Relaxed structures: Ge/Si0.125Ge0.84375Sn0.03125 on Si0.25Ge0.75(001)

Each layer is strained to the substrate's lattice, and an alloy is one quasirandom cell.

A superlattice of the two layers (Ge89Si5Sn2), relaxed in r2SCAN:
96
Lattice="7.9139 0 0 0 7.9139 0 0 0 34.1403" pbc="T T T"
Ge 3.957 3.959 0.699
Ge 7.911 3.962 0.704
Ge 7.911 7.908 0.705
Ge 3.957 7.911 0.77
Ge 1.978 3.96 2.127
Ge 5.933 3.959 2.129
Ge 1.962 7.91 2.15
Ge 5.95 7.912 2.153
Ge 1.972 1.983 3.556
Ge 5.94 1.984 3.559
Ge 1.973 5.93 3.562
Ge 5.939 5.93 3.563
Ge 0 1.983 4.983
Ge 3.955 1.979 4.975
Ge -0.001 5.93 4.985
Ge 3.956 5.934 4.979
Ge 0 0 6.401
Ge 3.956 0.001 6.4
Ge 0 3.956 6.402
Ge 3.956 3.956 6.4
Ge 1.978 0 7.825
Ge 5.935 0 7.825
Ge 1.975 3.956 7.819
Ge 5.938 3.956 7.818
Ge 1.975 1.984 9.242
Ge 5.939 1.984 9.242
Ge 1.975 5.93 9.242
Ge 5.938 5.93 9.242
Ge 0 1.979 10.67
Ge 3.957 1.994 10.655
Ge 0 5.935 10.67
Ge 3.957 5.919 10.655
Ge 3.957 0 12.037
Ge 0.001 0 12.093
Ge 0.001 3.957 12.095
Ge 3.957 3.957 12.105
Ge 2.009 0.001 13.478
Ge 5.906 0 13.477
Ge 1.973 3.956 13.528
Ge 5.942 3.956 13.527
Ge 1.997 1.955 14.927
Ge 5.919 1.955 14.924
Ge 1.997 5.959 14.923
Ge 5.919 5.959 14.922
Ge -0.001 1.86 16.309
Ge 0.001 6.054 16.305
Ge 3.96 1.979 16.383
Ge 3.959 5.934 16.378
Sn 0 3.959 17.782
Ge 3.96 3.96 17.823
Si 0 7.912 17.782
Ge 3.96 7.911 17.801
Ge 1.949 7.912 19.193
Ge 5.967 7.909 19.199
Ge 2.052 3.959 19.309
Ge 5.865 3.963 19.314
Ge 1.984 1.952 20.665
Ge 5.933 1.952 20.667
Ge 1.981 5.962 20.672
Ge 5.935 5.963 20.687
Ge 0.002 1.949 22.092
Ge 3.958 1.955 22.079
Ge 0.009 5.964 22.117
Ge 3.951 5.958 22.093
Si 0.008 0.012 23.504
Ge 3.953 0.006 23.499
Ge 0.009 3.944 23.506
Ge 3.952 3.951 23.492
Ge 1.97 0.035 24.895
Ge 5.948 0.009 24.87
Ge 1.981 3.923 24.945
Ge 5.936 3.951 24.918
Si 2.009 1.955 26.327
Ge 5.903 1.956 26.328
Ge 1.984 5.959 26.303
Ge 5.928 5.96 26.302
Ge 0.03 1.872 27.672
Si 3.929 1.969 27.713
Ge 3.955 5.943 27.738
Ge 7.913 6.046 27.696
Si 0.004 0.009 29.145
Ge 3.95 0.033 29.131
Ge 3.947 3.922 29.128
Sn 0.002 3.952 29.173
Ge 1.954 0.006 30.548
Ge 5.956 0.013 30.536
Ge 5.831 3.943 30.651
Ge 2.076 3.951 30.664
Ge 1.994 1.951 32.029
Ge 5.916 1.95 32.028
Ge 2.002 5.963 32.017
Ge 5.91 5.962 32
Ge 7.912 1.978 33.428
Ge 7.909 5.935 33.408
Ge 3.956 1.941 33.465
Ge 3.96 5.973 33.457
